Relaxed point defects in Sr2GaAl (R3m)

Each is one defect in a periodic cell, named by the atoms that it adds and removes. Nearby atoms may have rearranged, and its site needn't be the most stable one. Unless it was free, the lattice is the bulk crystal's, which may come from another functional.

One Sr vacancy (Al12Ga12Sr23), relaxed in r2SCAN:
47
Lattice="-4.4085 -10.1809 8.4352 -4.4085 12.7262 -16.8705 2.2042 -21.6345 8.4352" pbc="T T T"
Al -4.406 10.225 -14.557
Sr -4.402 5.094 -12.314
Sr -2.204 -8.908 -8.395
Sr -2.22 -1.282 -8.418
Sr -4.393 2.548 -8.431
Ga -2.204 -6.353 -6.225
Ga -6.604 1.268 -6.225
Ga -2.205 1.271 -6.166
Al -4.369 -7.655 -6.121
Al -6.607 -3.815 -6.11
Al -2.202 -3.816 -6.15
Ga -4.41 -2.546 -6.149
Al -4.405 0.001 -6.15
Al -2.21 3.82 -6.123
Sr -4.406 -12.709 -3.894
Sr -6.596 -8.915 -3.894
Sr -4.381 -5.11 -3.887
Sr -2.202 -1.271 -3.887
Sr -6.616 -1.239 -3.887
Sr -4.399 -15.259 0.004
Sr -0.007 -15.275 0.01
Sr -2.197 -11.487 0.029
Sr -4.434 -7.613 0.029
Sr -2.206 -3.811 0.023
Ga -2.201 -8.906 2.226
Al -4.438 -17.834 2.29
Ga -2.23 -16.559 2.277
Al -2.206 -14.005 2.312
Ga -4.41 -12.726 2.269
Ga -0.01 -12.732 2.288
Al -4.404 -10.178 2.266
Al 0.008 -10.178 2.282
Al -2.198 -6.357 2.282
Ga -4.418 -5.096 2.288
Ga 0.002 -5.064 2.292
Sr -2.233 -19.097 4.541
Sr -4.43 -15.293 4.541
Sr -0.008 -15.276 4.566
Sr -2.209 -11.443 4.552
Sr -4.402 -7.645 4.552
Sr -0.018 -17.817 8.45
Sr -2.214 -14.015 8.45
Sr -2.2 -21.639 8.459
Sr -4.37 -17.794 8.479
Al -2.212 -24.184 10.734
Ga -0.014 -22.915 10.65
Ga -2.18 -19.101 10.727

One Ga vacancy (Al12Ga11Sr24), relaxed in r2SCAN:
47
Lattice="-4.4085 -10.1809 8.4352 -4.4085 12.7262 -16.8705 2.2042 -21.6345 8.4352" pbc="T T T"
Al -4.414 10.188 -14.579
Sr -4.422 5.083 -12.355
Sr -4.399 -5.088 -8.438
Sr -6.606 -1.265 -8.438
Sr -4.422 2.546 -8.445
Sr -2.213 6.358 -8.444
Ga -2.202 -6.366 -6.17
Al -6.601 -3.811 -6.15
Ga -4.396 -2.538 -6.173
Ga -6.614 1.276 -6.17
Ga -2.207 1.279 -6.177
Al -4.405 -7.644 -6.144
Al -2.208 -3.82 -6.149
Al -4.412 -0.002 -6.149
Al -2.218 3.825 -6.148
Sr -4.406 -12.735 -3.865
Sr -6.619 -8.901 -3.865
Sr -2.201 -8.906 -3.869
Sr -4.401 -5.088 -3.875
Sr -6.607 -1.268 -3.875
Sr -2.194 -1.267 -3.871
Sr -4.415 -15.283 -0.01
Sr -6.598 -11.445 -0.001
Sr -2.208 -11.447 0.037
Sr -4.405 -7.642 0.037
Sr -0.014 -7.643 0.04
Sr -2.204 -3.823 -0.008
Al -4.411 -17.818 2.286
Ga -2.212 -16.548 2.254
Al -2.205 -14.014 2.287
Ga -4.404 -12.731 2.258
Ga 0.001 -12.739 2.261
Al -4.431 -10.194 2.303
Al 0.027 -10.21 2.289
Al -2.216 -6.325 2.289
Ga -4.419 -5.083 2.261
Ga -0.001 -5.088 2.259
Sr -2.206 -11.45 4.528
Sr -4.406 -7.639 4.528
Sr -2.21 -19.085 4.559
Sr -4.408 -15.278 4.559
Sr 0.001 -15.271 4.562
Sr -2.209 -21.632 8.428
Sr -4.405 -10.179 8.432
Al -2.196 -24.175 10.721
Ga -0.003 -22.909 10.704
Ga -2.203 -19.092 10.694

One Al vacancy (Al11Ga12Sr24), relaxed in r2SCAN:
47
Lattice="-4.4085 -10.1809 8.4352 -4.4085 12.7262 -16.8705 2.2042 -21.6345 8.4352" pbc="T T T"
Al -4.409 10.152 -14.584
Sr -4.421 5.083 -12.299
Sr -2.206 -1.274 -8.432
Sr -4.466 2.588 -8.308
Ga -2.263 -6.328 -6.166
Al -6.606 -3.814 -6.153
Ga -4.411 -2.547 -6.172
Ga -6.611 1.204 -6.166
Ga -2.197 1.273 -6.166
Al -4.434 -7.622 -6.149
Al -2.21 -3.801 -6.146
Al -4.397 -0.013 -6.146
Al -2.172 3.83 -6.144
Sr -2.151 -8.877 -3.993
Sr -4.407 -12.736 -3.872
Sr -6.62 -8.902 -3.872
Sr -4.413 -5.087 -3.867
Sr -6.612 -1.278 -3.867
Sr -2.192 -1.266 -3.864
Sr -2.207 -11.449 0
Sr -4.406 -7.64 0
Sr -0.011 -7.642 -0.015
Sr -6.599 -3.81 -0.005
Sr -2.2 -3.823 -0.003
Sr -6.549 -19.052 0.127
Sr -4.4 -15.342 0.127
Ga -2.145 -16.51 2.255
Al -2.177 -13.977 2.291
Ga -4.405 -12.72 2.269
Ga 0.015 -12.703 2.268
Al -4.412 -10.183 2.292
Al -0.011 -10.169 2.286
Ga -2.214 -8.914 2.268
Al -2.2 -6.378 2.286
Ga -4.38 -5.089 2.268
Ga 0.001 -5.117 2.261
Sr -2.27 -19.041 4.421
Sr -4.4 -15.353 4.421
Sr 0.01 -15.266 4.56
Sr -2.201 -11.442 4.575
Sr -4.397 -7.639 4.575
Sr -2.207 -21.628 8.432
Sr -0.01 -17.82 8.414
Sr -2.212 -14.005 8.414
Al -2.208 -24.182 10.725
Ga -0.009 -22.912 10.704
Ga -2.226 -19.075 10.696
